Relaxed crystal structures

Tl4BaSBr4 (I4/mmm), relaxed in r2SCAN:
{"group": "I4/mmm", "cell": {"a": 4.665, "c": 33.364}, "sites": [["Ba", "2a", 0, 0, 0], ["S", "2b", 0, 0, 0.5], ["Br", "4e", 0, 0, 0.0962], ["Tl", "4e", 0, 0, 0.2009], ["Br", "4e", 0, 0, 0.2985], ["Tl", "4e", 0, 0, 0.407]]}

Tl4BaSBr4 (I4/m), relaxed in r2SCAN:
{"group": "I4/m", "cell": {"a": 10.574, "c": 6.589}, "sites": [["Ba", "2a", 0, 0, 0], ["S", "2b", 0, 0, 0.5], ["Br", "8h", 0.2839, 0.1058, 0], ["Tl", "8h", 0.2238, 0.4189, 0]]}

Tl4BaSCl4 (I4/m), relaxed in r2SCAN:
{"group": "I4/m", "cell": {"a": 10.243, "c": 6.396}, "sites": [["Ba", "2a", 0, 0, 0], ["S", "2b", 0, 0, 0.5], ["Cl", "8h", 0.2749, 0.1152, 0], ["Tl", "8h", 0.2138, 0.4213, 0]]}

Tl4BaSI4 (I4/m), relaxed in r2SCAN:
{"group": "I4/m", "cell": {"a": 11.014, "c": 6.866}, "sites": [["Ba", "2a", 0, 0, 0], ["S", "2b", 0, 0, 0.5], ["I", "8h", 0.2978, 0.0927, 0], ["Tl", "8h", 0.2393, 0.4122, 0]]}

Tl4BaSI4 (I4/mmm), relaxed in r2SCAN:
{"group": "I4/mmm", "cell": {"a": 4.853, "c": 34.868}, "sites": [["Ba", "2a", 0, 0, 0], ["S", "2b", 0, 0, 0.5], ["I", "4e", 0, 0, 0.0985], ["Tl", "4e", 0, 0, 0.2032], ["I", "4e", 0, 0, 0.3032], ["Tl", "4e", 0, 0, 0.4121]]}
